Relaxed structures from a DFT study of these cases:
- MoO2Cl2 adsorbed on a full inhibitor layer of (dimethylamino)trimethylsilane (bound by SiMe3(NMe2) + H* → SiC3H9* + C2H7N; 2.7 per nm²) on amorphous WO3 with 4.1 OH per nm² (a model of tungsten's native oxide)
- the reaction O-H* + MoO2Cl2 → O-MoO2Cl* + HCl at a full inhibitor layer of (dimethylamino)trimethylsilane (bound by SiMe3(NMe2) + H* → SiC3H9* + C2H7N; 2.7 per nm²) on amorphous WO3 with 4.1 OH per nm² (a model of tungsten's native oxide)
- the reaction O-[C3H9Si]* + MoO2Cl2 → O-MoOCl2(O[C3H9Si])* at a full inhibitor layer of (dimethylamino)trimethylsilane (bound by SiMe3(NMe2) + H* → SiC3H9* + C2H7N; 2.7 per nm²) on amorphous WO3 with 4.1 OH per nm² (a model of tungsten's native oxide)
- MoO2Cl2 adsorbed on a full inhibitor layer of (dimethylamino)trimethylsilane (bound by SiMe3(NMe2) + H* → SiC3H9* + C2H7N; 2.7 per nm²), less one molecule per cell, on amorphous WO3 with 4.1 OH per nm² (a model of tungsten's native oxide)
- the reaction O-H* + MoO2Cl2 → O-MoO2Cl* + HCl at a full inhibitor layer of (dimethylamino)trimethylsilane (bound by SiMe3(NMe2) + H* → SiC3H9* + C2H7N; 2.7 per nm²), less one molecule per cell, on amorphous WO3 with 4.1 OH per nm² (a model of tungsten's native oxide)
- the reaction O-[C3H9Si]* + MoO2Cl2 → O-MoOCl2(O[C3H9Si])* at a full inhibitor layer of (dimethylamino)trimethylsilane (bound by SiMe3(NMe2) + H* → SiC3H9* + C2H7N; 2.7 per nm²), less one molecule per cell, on amorphous WO3 with 4.1 OH per nm² (a model of tungsten's native oxide)

They can include metastable forms and reference structures, such as a clean host or a free molecule. Learned potentials proposed many of the starting structures, and made any amorphous part.

A slab (C9Cl2H30MoO77Si3W24), relaxed in r2SCAN+rVV10 with the first 41 atoms held:
146
Lattice="13 0 0 -6.5 11.2583 0 0 0 30" pbc="T T F"
O 9.265 6.312 6
O 4.03 7.802 6.834
O 5.083 1.396 6.901
O 6.802 7.093 6.995
W 8.525 6.497 7.505
O 9.619 2.319 7.848
W 5.19 7.299 7.954
O -4.59 11.031 8.09
O 8.461 4.839 8.161
O -3.351 7.589 8.39
W 5.209 1.922 8.495
O -0.436 8.037 8.541
O 4.078 3.421 8.591
O 6.772 2.964 8.651
O 0 2.267 8.779
O 4.562 5.848 8.786
O 1.914 5.646 9.039
W 8.707 3.062 9.056
O 5.324 8.605 9.173
O 6.236 0.538 9.312
O -2.498 9.727 9.434
O 3.776 1.086 9.534
O 7.17 6.813 9.628
W -1.751 8.041 9.59
W 3.143 4.679 9.686
W -3.952 10.958 9.659
O -5.116 9.355 10.006
O -2.032 6.262 10.066
O 8.383 1.628 10.191
O 9.856 3.882 10.182
O 2.038 3.284 10.321
W 0.402 2.379 10.408
O 1.269 0.734 10.642
W 6.707 8.163 10.662
O -0.513 4.042 10.75
W 7.045 0.512 11.014
O 11.819 1.503 11.228
O 2.555 7.682 11.188
O 1.342 10.29 11.179
O 3.686 5.254 11.291
O -0.996 8.367 11.286
O 5.69 9.814 11.337
W -1.935 4.928 11.454
O 5.274 7.276 11.627
O 5.358 0.209 11.741
O -3.501 10.377 11.792
O 9.224 5.743 11.988
O 7.732 7.888 12.205
W 5.113 11.235 12.21
O -1.012 6.11 12.44
W 3.584 7.045 12.366
O 7.27 1.643 12.518
O 3.185 1.635 12.715
O 3.46 10.996 12.699
O 10.608 3.767 12.795
O 0.645 2.873 12.862
W 3.893 0.109 12.965
W -0.701 8.151 13.167
W 8.765 6.795 13.34
O -2.728 7.734 13.386
O 1.017 8.631 13.356
O 2.394 6.009 13.492
O 3.615 8.456 13.559
O 12.584 0.034 13.671
O -1.325 9.704 13.654
O 4.665 5.874 14.137
O 7.26 5.903 14.059
O 5.304 0.942 14.236
W 6.807 1.889 14.342
O 6.118 3.496 14.3
O 8.626 2.898 14.42
W 2.409 9.757 14.448
O 1.421 11.233 14.425
W 0.727 3.266 14.546
O 9.708 5.5 14.582
O -3.622 10.801 14.596
O 10.886 1.821 14.837
O 2.61 3.493 14.771
W 10.156 3.719 14.757
O -0.906 4.071 14.807
O -0.614 7.139 14.818
H -1.408 6.591 14.937
O 8.218 8.267 14.854
W 3.114 5.297 15.12
H 0.509 5.847 15.349
O 3.973 10.472 15.334
O 0.411 1.777 15.47
O 1.112 5.08 15.514
W 6.122 5.433 15.468
W 11.771 0.491 15.684
W -4.615 9.785 15.72
O 1.847 8.981 15.847
O 6.714 10.372 16.007
O 4.504 4.572 16.142
O 7.05 1.774 16.212
O 2.933 6.626 16.346
H -0.255 10.008 16.257
O 6.123 6.885 16.352
H -1.709 10.986 16.49
H 7.285 3.473 16.569
O 10.115 3.766 16.59
O 7.22 4.455 16.607
C -0.8 10.626 16.97
H -2.03 6.754 17.061
O -3.839 9.265 17.231
O 11.507 0.853 17.323
Cl 2.38 0.754 17.491
H -3.729 6.529 17.501
Si 6.725 0.795 17.556
H -0.023 4.376 17.623
H 3.929 9.14 17.567
H 2.248 10.654 17.684
C -2.7 6.321 17.807
H 0.338 6.758 17.846
H -1.081 9.99 17.813
Si 2.792 7 18.011
H 0.783 8.45 18.047
Si -2.46 4.498 18.058
C 8.354 0.241 18.249
H 9.101 1.035 18.213
H 4.905 2.317 18.236
C 3.988 8.374 18.342
C -0.699 4.015 18.4
C 1.021 7.435 18.362
H 5.014 8.006 18.37
H -0.601 2.929 18.466
C 5.794 1.905 18.72
H 2.595 4.603 18.656
H 4.281 5.131 18.696
H -2.521 6.86 18.742
C 3.256 5.437 18.909
H 6.412 2.738 19.062
H 8.349 4.089 19.095
Mo -3.96 10.192 19.124
H -0.369 4.445 19.35
H 3.766 8.851 19.3
H 1.747 11.184 19.29
C 9.384 3.861 19.357
H 0.823 7.347 19.434
H 9.483 2.785 19.507
O -5.319 9.294 19.53
H 5.465 1.353 19.605
O -2.59 9.35 19.632
H 3.174 5.604 19.987
H 9.601 4.351 20.31
Cl 2.483 0.607 20.681

A slab (C9Cl2H30MoO77Si3W24), relaxed in r2SCAN+rVV10 with the first 41 atoms held:
146
Lattice="13 0 0 -6.5 11.2583 0 0 0 30" pbc="T T F"
O 9.265 6.312 6
O 4.03 7.802 6.834
O 5.083 1.396 6.901
O 6.802 7.093 6.995
W 8.525 6.497 7.505
O 9.619 2.319 7.848
W 5.19 7.299 7.954
O -4.59 11.031 8.09
O 8.461 4.839 8.161
O -3.351 7.589 8.39
W 5.209 1.922 8.495
O -0.436 8.037 8.541
O 4.078 3.421 8.591
O 6.772 2.964 8.651
O 0 2.267 8.779
O 4.562 5.848 8.786
O 1.914 5.646 9.039
W 8.707 3.062 9.056
O 5.324 8.605 9.173
O 6.236 0.538 9.312
O -2.498 9.727 9.434
O 3.776 1.086 9.534
O 7.17 6.813 9.628
W -1.751 8.041 9.59
W 3.143 4.679 9.686
W -3.952 10.958 9.659
O -5.116 9.355 10.006
O -2.032 6.262 10.066
O 8.383 1.628 10.191
O 9.856 3.882 10.182
O 2.038 3.284 10.321
W 0.402 2.379 10.408
O 1.269 0.734 10.642
W 6.707 8.163 10.662
O -0.513 4.042 10.75
W 7.045 0.512 11.014
O 11.819 1.503 11.228
O 2.555 7.682 11.188
O 1.342 10.29 11.179
O 3.686 5.254 11.291
O -0.996 8.367 11.286
O 5.692 9.814 11.338
W -1.937 4.929 11.454
O 5.27 7.28 11.627
O 5.36 0.2 11.74
O -3.505 10.385 11.79
O 9.223 5.733 11.981
O 7.726 7.889 12.212
W 5.111 11.236 12.21
O -1.011 6.107 12.439
W 3.582 7.045 12.368
O 7.262 1.646 12.514
O 3.205 1.658 12.682
O 3.458 10.997 12.698
O 10.611 3.761 12.795
O 0.637 2.853 12.866
W 3.89 0.126 12.955
W -0.713 8.158 13.168
W 8.764 6.786 13.339
O -2.728 7.729 13.349
O 1.007 8.646 13.361
O 2.377 6.008 13.488
O 3.604 8.453 13.563
O 12.577 0.036 13.675
O -1.346 9.706 13.661
O 7.246 5.885 14.03
O 4.65 5.87 14.118
O 5.3 0.942 14.236
W 6.802 1.894 14.34
O 6.106 3.497 14.292
O 8.622 2.897 14.408
W 2.396 9.76 14.448
O 1.422 11.245 14.424
W 0.719 3.254 14.55
O 9.707 5.496 14.569
O -3.665 10.848 14.573
O 2.603 3.489 14.758
W 10.153 3.713 14.75
O -0.91 4.066 14.81
O -0.631 7.141 14.813
O 10.882 1.821 14.862
H -1.419 6.582 14.921
O 8.275 8.163 14.91
W 3.099 5.294 15.109
O 3.971 10.465 15.335
W 6.111 5.442 15.447
H 0.498 5.823 15.38
O 0.414 1.772 15.487
O 1.104 5.059 15.532
W 11.767 0.479 15.697
W -4.622 9.761 15.658
O 1.828 9 15.852
O 6.728 10.393 16.012
O 4.494 4.582 16.131
O 7.051 1.796 16.21
H -0.342 10.096 16.235
O 2.904 6.628 16.329
O 6.109 6.901 16.319
H 7.28 3.491 16.561
O 10.088 3.789 16.585
O 7.21 4.474 16.592
H -1.773 11.08 16.564
H -1.949 6.789 17.025
C -0.846 10.697 16.993
O -3.819 9.573 17.182
O 11.506 0.828 17.34
H -3.682 6.618 17.346
Si 6.72 0.836 17.567
H 2.276 10.749 17.594
H -0.087 4.254 17.683
C -2.683 6.389 17.726
H 3.756 9.194 17.678
H 0.62 8.282 17.823
H -1.11 10.047 17.828
Cl 2.331 1.164 17.851
Si -2.523 4.562 18.039
H 0.293 6.554 17.998
Si 2.721 6.973 17.993
C 8.341 0.249 18.245
H 4.998 2.47 18.248
H 4.926 7.998 18.224
H 9.069 1.056 18.342
C 0.939 7.37 18.325
C 3.902 8.349 18.351
C -0.805 3.996 18.465
H -0.789 2.911 18.593
H 2.581 4.558 18.588
C 5.841 1.979 18.74
H 4.242 5.146 18.723
H -2.558 6.941 18.662
C 3.196 5.411 18.888
H 8.239 4.35 19.03
H 6.509 2.753 19.124
H 1.704 11.055 19.231
C 9.244 4.035 19.317
Mo -4.175 10.636 19.317
H -0.46 4.452 19.396
H 0.788 7.492 19.402
H 3.784 8.709 19.376
Cl 7.347 8.901 19.388
H 9.245 2.956 19.478
H 5.452 1.421 19.596
O -2.622 10.134 19.71
H 3.051 5.553 19.962
H 9.483 4.511 20.272
O 1.815 0.225 20.671

A slab (C9H30O75Si3W24), relaxed in r2SCAN+rVV10 with the first 41 atoms held:
141
Lattice="13 0 0 -6.5 11.2583 0 0 0 27.5" pbc="T T F"
O 9.265 6.312 6
O 4.03 7.802 6.834
O 5.083 1.396 6.901
O 6.802 7.093 6.995
W 8.525 6.497 7.505
O 9.619 2.319 7.848
W 5.19 7.299 7.954
O -4.59 11.031 8.09
O 8.461 4.839 8.161
O -3.351 7.589 8.39
W 5.209 1.922 8.495
O -0.436 8.037 8.541
O 4.078 3.421 8.591
O 6.772 2.964 8.651
O 0 2.267 8.779
O 4.562 5.848 8.786
O 1.914 5.646 9.039
W 8.707 3.062 9.056
O 5.324 8.605 9.173
O 6.236 0.538 9.312
O -2.498 9.727 9.434
O 3.776 1.086 9.534
O 7.17 6.813 9.628
W -1.751 8.041 9.59
W 3.143 4.679 9.686
W -3.952 10.958 9.659
O -5.116 9.355 10.006
O -2.032 6.262 10.066
O 8.383 1.628 10.191
O 9.856 3.882 10.182
O 2.038 3.284 10.321
W 0.402 2.379 10.407
O 1.269 0.734 10.642
W 6.707 8.163 10.662
O -0.513 4.042 10.75
W 7.045 0.512 11.014
O 11.819 1.503 11.228
O 2.555 7.682 11.188
O 1.342 10.29 11.179
O 3.686 5.254 11.291
O -0.996 8.367 11.286
O 5.699 9.82 11.345
W -1.937 4.934 11.453
O 5.268 7.285 11.632
O 5.365 0.196 11.744
O -3.505 10.388 11.784
O 9.235 5.734 11.986
O 7.734 7.872 12.196
W 5.127 11.24 12.225
O -1.007 6.108 12.438
W 3.581 7.045 12.368
O 7.258 1.654 12.514
O 3.216 1.668 12.668
O 3.474 10.991 12.71
O 10.616 3.758 12.796
O 0.631 2.84 12.897
W 3.882 0.13 12.954
W -0.712 8.159 13.169
W 8.762 6.784 13.348
O -2.723 7.715 13.372
O 1.006 8.651 13.364
O 2.377 6.007 13.492
O 3.596 8.448 13.572
O 12.603 0.027 13.686
O -1.355 9.702 13.661
O 7.245 5.858 14.016
O 4.654 5.863 14.116
O 5.299 0.935 14.239
W 6.803 1.88 14.338
O 6.107 3.486 14.304
O 8.628 2.872 14.417
O 1.42 11.248 14.415
W 2.399 9.766 14.451
W 0.718 3.26 14.575
O 9.696 5.477 14.574
O -3.683 10.87 14.554
W 10.16 3.696 14.736
O 10.92 1.819 14.812
O 2.605 3.498 14.764
O -0.903 4.088 14.819
O -0.614 7.14 14.816
O 8.211 8.158 14.849
H -1.399 6.578 14.924
W 3.105 5.3 15.111
O 3.971 10.475 15.338
W 6.12 5.425 15.438
H 0.51 5.838 15.388
O 0.43 1.791 15.542
O 1.115 5.074 15.553
W -4.658 9.758 15.615
W 11.769 0.486 15.713
O 1.825 9.018 15.861
O 4.495 4.581 16.135
O 6.71 10.434 16.075
O 7.047 1.778 16.216
O 2.935 6.652 16.325
O 6.123 6.883 16.314
H -0.472 10.094 16.342
H 7.293 3.48 16.55
O 10.109 3.755 16.578
O 7.218 4.461 16.592
H -1.863 11.146 16.615
H -1.919 6.764 17.035
O -3.811 9.532 17.071
C -0.952 10.754 17.068
O 11.431 0.889 17.329
H -3.656 6.591 17.318
Si 6.665 0.874 17.588
H 3.82 9.277 17.553
H -0.052 4.31 17.668
C -2.667 6.358 17.719
H 2.088 10.623 17.77
H 0.68 8.314 17.874
H -1.253 10.149 17.927
Si -2.495 4.531 18.019
Si 2.82 7.056 17.974
H 0.404 6.583 18.091
H 4.93 2.521 18.183
H 5.013 8.139 18.174
C 8.253 0.249 18.314
H 9.053 0.989 18.259
C 3.978 8.47 18.268
C -0.761 4.009 18.442
C 1.044 7.42 18.377
H -0.71 2.924 18.551
C 5.78 2.074 18.704
H 2.729 4.676 18.695
H 4.395 5.264 18.677
H -2.56 6.904 18.66
C 3.366 5.539 18.909
H 6.432 2.885 19.036
H 8.285 4.283 19.039
C 9.296 3.973 19.31
H 3.832 8.879 19.272
H 9.309 2.891 19.442
H -0.441 4.466 19.382
H 1.622 11.223 19.362
H 0.938 7.557 19.458
H 5.402 1.565 19.594
H 3.302 5.735 19.983
H 9.542 4.43 20.272

A slab (C9Cl2H30MoO77Si3W24), relaxed in r2SCAN+rVV10 with the first 41 atoms held:
146
Lattice="13 0 0 -6.5 11.2583 0 0 0 30" pbc="T T F"
O 9.265 6.312 6
O 4.03 7.802 6.834
O 5.083 1.396 6.901
O 6.802 7.093 6.995
W 8.525 6.497 7.505
O 9.619 2.319 7.848
W 5.19 7.299 7.954
O -4.59 11.031 8.09
O 8.461 4.839 8.161
O -3.351 7.589 8.39
W 5.209 1.922 8.495
O -0.436 8.037 8.541
O 4.078 3.421 8.591
O 6.772 2.964 8.651
O 0 2.267 8.779
O 4.562 5.848 8.786
O 1.914 5.646 9.039
W 8.707 3.062 9.056
O 5.324 8.605 9.173
O 6.236 0.538 9.312
O -2.498 9.727 9.434
O 3.776 1.086 9.534
O 7.17 6.813 9.628
W -1.751 8.041 9.59
W 3.143 4.679 9.686
W -3.952 10.958 9.659
O -5.116 9.355 10.006
O -2.032 6.262 10.066
O 8.383 1.628 10.191
O 9.856 3.882 10.182
O 2.038 3.284 10.321
W 0.402 2.379 10.408
O 1.269 0.734 10.642
W 6.707 8.163 10.662
O -0.513 4.042 10.75
W 7.045 0.512 11.014
O 11.819 1.503 11.228
O 2.555 7.682 11.188
O 1.342 10.29 11.179
O 3.686 5.254 11.291
O -0.996 8.367 11.286
O 5.677 9.826 11.325
W -1.945 4.927 11.457
O 5.273 7.29 11.643
O 5.361 0.183 11.708
O -3.518 10.406 11.752
O 9.219 5.74 11.995
O 7.747 7.89 12.195
W 5.132 11.238 12.23
O -1.019 6.097 12.441
W 3.575 7.031 12.37
O 7.282 1.572 12.569
O 3.264 1.733 12.565
O 3.478 11.004 12.731
O 0.692 2.808 12.845
O 10.56 3.741 12.781
W 3.877 0.181 12.887
W -0.724 8.188 13.167
W 8.743 6.784 13.357
O -2.717 7.679 13.41
O 0.981 8.707 13.374
O 2.322 6.072 13.5
O 3.592 8.467 13.559
O -1.41 9.717 13.65
O 6.142 11.228 13.673
O 7.207 5.905 14.022
O 4.583 5.899 14.111
O 5.301 0.951 14.181
W 6.877 1.737 14.445
O 6.175 3.461 14.374
O -3.742 10.981 14.438
W 0.754 3.254 14.518
W 2.459 9.747 14.477
O 1.435 11.248 14.527
O 8.633 2.768 14.551
O 9.649 5.421 14.585
O 10.972 1.775 14.744
O 2.655 3.536 14.738
W 10.172 3.67 14.747
O -0.892 4.033 14.723
O -0.591 7.159 14.8
O 8.229 8.205 14.85
H -1.411 6.683 15
W 3.099 5.338 15.112
H 0.468 5.832 15.202
O 4.014 10.46 15.329
O 1.082 5.078 15.399
W 6.196 5.099 15.387
O 0.474 1.796 15.509
W -4.589 9.83 15.554
W 11.817 0.482 15.691
O 1.926 8.908 15.846
H 3.681 1.426 16.093
H -0.86 9.974 16.136
O 6.786 10.451 16.121
O 4.535 4.595 16.161
O 6.013 6.903 16.229
O 6.756 1.582 16.293
O 7.342 4.602 16.546
O 2.803 6.499 16.507
O 10.264 3.694 16.561
O -3.584 9.663 16.913
C 4.011 1.514 17.127
H -0.397 5.774 17.215
H -0.159 7.533 17.152
C -0.595 10.277 17.151
O 11.438 0.918 17.286
H 0.438 9.979 17.335
Si 5.719 0.839 17.425
H 3.984 2.57 17.4
C 0.074 6.623 17.704
H 3.306 0.976 17.767
O 4.693 8.961 17.781
H -1.243 9.732 17.841
H -2.713 6.369 17.868
Mo 5.754 7.636 17.881
H -0.239 3.549 17.98
Si 1.906 6.465 17.993
H 2.03 3.984 18.098
Si 10.319 3.894 18.242
H 8.718 5.721 18.349
H 8.117 2.909 18.422
C -3.208 5.651 18.524
H 2.239 8.847 18.551
H 9.37 1.685 18.722
C 2.353 4.817 18.729
H -0.373 6.719 18.698
C -0.949 3.51 18.807
C 9.072 2.717 18.909
H 3.43 4.74 18.877
O 5.057 6.468 18.88
Cl 7.611 8.354 18.934
C 2.295 7.904 19.093
C 6.176 1.241 19.177
H -0.906 2.505 19.228
H 4.419 10.253 19.199
H 6.14 2.31 19.394
H 7.152 0.858 19.473
H -0.614 4.223 19.563
H -3.016 5.957 19.556
H 3.25 7.846 19.607
H 1.867 4.693 19.699
H 5.422 0.755 19.805
H 1.509 7.916 19.855
H 8.943 2.84 19.988
Cl 4.338 10.833 20.354

A slab (C9ClH29MoO77Si3W24), relaxed in r2SCAN+rVV10 with the first 41 atoms held:
144
Lattice="13 0 0 -6.5 11.2583 0 0 0 30" pbc="T T F"
O 9.265 6.312 6
O 4.03 7.802 6.834
O 5.083 1.396 6.901
O 6.802 7.093 6.995
W 8.525 6.497 7.505
O 9.619 2.319 7.848
W 5.19 7.299 7.954
O -4.59 11.031 8.09
O 8.461 4.839 8.161
O -3.351 7.589 8.39
W 5.209 1.922 8.495
O -0.436 8.037 8.541
O 4.078 3.421 8.591
O 6.772 2.964 8.651
O 0 2.267 8.779
O 4.562 5.848 8.786
O 1.914 5.646 9.039
W 8.707 3.062 9.056
O 5.324 8.605 9.173
O 6.236 0.538 9.312
O -2.498 9.727 9.434
O 3.776 1.086 9.534
O 7.17 6.813 9.628
W -1.751 8.041 9.59
W 3.143 4.679 9.686
W -3.952 10.958 9.659
O -5.116 9.355 10.006
O -2.032 6.262 10.066
O 8.383 1.628 10.191
O 9.856 3.882 10.182
O 2.038 3.284 10.321
W 0.402 2.379 10.408
O 1.269 0.734 10.642
W 6.707 8.163 10.662
O -0.513 4.042 10.75
W 7.045 0.512 11.014
O 11.819 1.503 11.228
O 2.555 7.682 11.188
O 1.342 10.29 11.179
O 3.686 5.254 11.291
O -0.996 8.367 11.286
O 5.679 9.827 11.328
W -1.945 4.928 11.456
O 5.272 7.292 11.642
O 5.361 0.18 11.708
O -3.518 10.402 11.751
O 9.219 5.736 11.994
O 7.746 7.885 12.195
W 5.133 11.239 12.232
O -1.019 6.097 12.44
W 3.575 7.034 12.371
O 7.278 1.577 12.567
O 3.262 1.73 12.562
O 3.479 11.006 12.732
O 0.693 2.809 12.846
O 10.562 3.739 12.781
W 3.877 0.179 12.886
W -0.725 8.187 13.167
W 8.743 6.781 13.356
O -2.718 7.677 13.409
O 0.979 8.708 13.375
O 2.324 6.071 13.501
O 3.589 8.47 13.56
O -1.412 9.715 13.652
O 6.141 11.23 13.678
O 7.213 5.893 14.025
O 4.586 5.901 14.113
O 5.297 0.95 14.179
W 6.867 1.749 14.439
O 6.169 3.463 14.369
O -3.745 10.978 14.437
O 8.633 2.77 14.545
W 0.756 3.255 14.518
W 2.456 9.752 14.48
O 1.433 11.251 14.524
O 9.655 5.421 14.584
O 10.973 1.776 14.749
O 2.658 3.538 14.736
W 10.174 3.667 14.741
O -0.889 4.034 14.726
O -0.592 7.155 14.798
O 8.223 8.203 14.845
H -1.411 6.672 14.989
W 3.104 5.338 15.111
H 0.472 5.831 15.205
O 4.011 10.465 15.334
O 1.086 5.078 15.405
W 6.203 5.108 15.403
O 0.477 1.796 15.509
W -4.592 9.827 15.552
W 11.817 0.482 15.697
O 1.919 8.914 15.848
H 3.672 1.43 16.078
O 6.785 10.449 16.123
O 4.539 4.594 16.162
O 6.041 6.888 16.242
H -0.861 9.977 16.151
O 6.753 1.59 16.289
O 7.347 4.571 16.545
O 2.81 6.505 16.505
O 10.26 3.693 16.56
O -3.585 9.655 16.908
C 3.999 1.516 17.113
H -0.146 7.566 17.146
H -0.396 5.81 17.206
C -0.599 10.289 17.163
O 11.448 0.926 17.293
H 0.435 9.996 17.349
Si 5.71 0.854 17.416
H 3.962 2.571 17.389
H 3.295 0.97 17.749
C 0.08 6.654 17.697
O 4.661 8.924 17.741
H -2.737 6.384 17.853
Mo 5.751 7.647 17.889
H -1.246 9.749 17.857
H -0.232 3.635 17.96
Si 1.911 6.487 17.987
H 2.031 4.005 18.108
Si 10.321 3.913 18.232
H 8.697 5.725 18.326
H 8.15 2.864 18.432
C -3.23 5.665 18.509
H 2.256 8.869 18.554
C 2.353 4.841 18.734
H -0.369 6.751 18.691
H 9.435 1.689 18.765
C -0.937 3.565 18.79
C 9.107 2.716 18.93
H 3.43 4.765 18.884
O 5.059 6.483 18.901
Cl 7.585 8.417 18.96
C 2.301 7.924 19.093
C 6.157 1.282 19.166
H -0.863 2.555 19.194
H 6.126 2.354 19.363
H 7.129 0.898 19.474
H -3.047 5.976 19.541
H -0.616 4.275 19.554
H 3.254 7.856 19.608
H 1.865 4.722 19.705
H 5.396 0.811 19.798
H 1.508 7.932 19.848
H 8.964 2.868 20.003

A slab (C9H30O75Si3W24), relaxed in r2SCAN+rVV10 with the first 41 atoms held:
141
Lattice="13 0 0 -6.5 11.2583 0 0 0 27.5" pbc="T T F"
O 9.265 6.312 6
O 4.03 7.802 6.834
O 5.083 1.396 6.901
O 6.802 7.093 6.995
W 8.525 6.497 7.505
O 9.619 2.319 7.848
W 5.19 7.299 7.954
O -4.59 11.031 8.09
O 8.461 4.839 8.161
O -3.351 7.589 8.39
W 5.209 1.922 8.495
O -0.436 8.037 8.541
O 4.078 3.421 8.591
O 6.772 2.964 8.651
O 0 2.267 8.779
O 4.562 5.848 8.786
O 1.914 5.646 9.039
W 8.707 3.062 9.056
O 5.324 8.605 9.173
O 6.236 0.538 9.312
O -2.498 9.727 9.434
O 3.776 1.086 9.534
O 7.17 6.813 9.628
W -1.751 8.041 9.59
W 3.143 4.679 9.686
W -3.952 10.958 9.659
O -5.116 9.355 10.006
O -2.032 6.262 10.066
O 8.383 1.628 10.191
O 9.856 3.882 10.182
O 2.038 3.284 10.321
W 0.402 2.379 10.407
O 1.269 0.734 10.642
W 6.707 8.163 10.662
O -0.513 4.042 10.75
W 7.045 0.512 11.014
O 11.819 1.503 11.228
O 2.555 7.682 11.188
O 1.342 10.29 11.179
O 3.686 5.254 11.291
O -0.996 8.367 11.286
O 5.692 9.82 11.344
W -1.939 4.933 11.455
O 5.273 7.281 11.628
O 5.361 0.201 11.733
O -3.508 10.387 11.775
O 9.235 5.744 11.988
O 7.737 7.882 12.201
W 5.127 11.241 12.226
O -1.007 6.103 12.44
W 3.585 7.048 12.365
O 7.269 1.63 12.528
O 3.209 1.682 12.631
O 3.471 11.001 12.716
O 10.592 3.757 12.799
W 3.875 0.148 12.933
O 0.627 2.835 12.897
W -0.708 8.17 13.168
W 8.765 6.792 13.351
O -2.713 7.709 13.384
O 1.007 8.673 13.354
O 2.376 6.02 13.493
O 3.608 8.458 13.556
O 12.611 0.021 13.682
O -1.364 9.708 13.655
O 7.243 5.876 14.02
O 4.657 5.865 14.108
O 5.283 0.942 14.215
O 6.118 3.489 14.281
W 6.796 1.877 14.353
W 2.411 9.775 14.444
O 8.619 2.837 14.497
O -3.695 10.9 14.527
O 1.42 11.253 14.465
W 0.716 3.266 14.573
O 9.677 5.463 14.575
O 2.604 3.505 14.746
W 10.16 3.69 14.744
O 10.937 1.82 14.801
O -0.902 4.102 14.806
O -0.596 7.154 14.815
H -1.384 6.601 14.938
O 8.234 8.179 14.866
W 3.106 5.305 15.105
O 3.99 10.474 15.324
W 6.118 5.428 15.435
H 0.518 5.841 15.408
O 0.433 1.8 15.548
O 1.122 5.075 15.565
W -4.632 9.787 15.617
W 11.776 0.487 15.713
O 1.87 8.973 15.836
O 4.497 4.579 16.119
H -0.945 10.193 16.101
O 6.733 10.45 16.091
H 3.788 1.673 16.337
O 6.865 1.758 16.256
O 2.964 6.655 16.32
O 6.111 6.883 16.318
H 7.245 3.469 16.581
O 10.157 3.762 16.58
O 7.201 4.452 16.597
H -1.716 6.707 17.104
O -3.743 9.594 17.055
C -0.582 10.431 17.103
H 0.426 10.029 17.196
O 11.404 0.88 17.324
H -3.471 6.603 17.32
Si 5.911 0.991 17.429
C 4.186 1.685 17.354
H 4.774 8.669 17.598
H 4.149 2.714 17.714
H 0.025 4.168 17.697
H 0.554 7.887 17.728
C -2.507 6.328 17.755
H 3.273 9.582 17.821
H -1.232 9.922 17.819
H 3.532 1.071 17.981
Si -2.412 4.493 18.035
Si 2.895 7.129 17.952
C 3.836 8.712 18.156
H 0.637 6.254 18.403
C 1.101 7.241 18.414
C -0.706 3.888 18.458
H -0.707 2.801 18.55
H 4.765 5.64 18.64
H -2.414 6.862 18.705
H 3.213 4.799 18.761
C 3.714 5.758 18.911
H 7.722 0.984 19.111
C 6.702 1.373 19.067
H 8.356 4.296 19.05
H 4.084 8.85 19.212
H 6.738 2.446 19.263
C 9.356 3.941 19.303
H 9.332 2.852 19.372
H -0.377 4.313 19.41
H 0.994 7.647 19.424
H 6.131 0.908 19.874
H 3.667 5.992 19.979
H 9.619 4.335 20.288
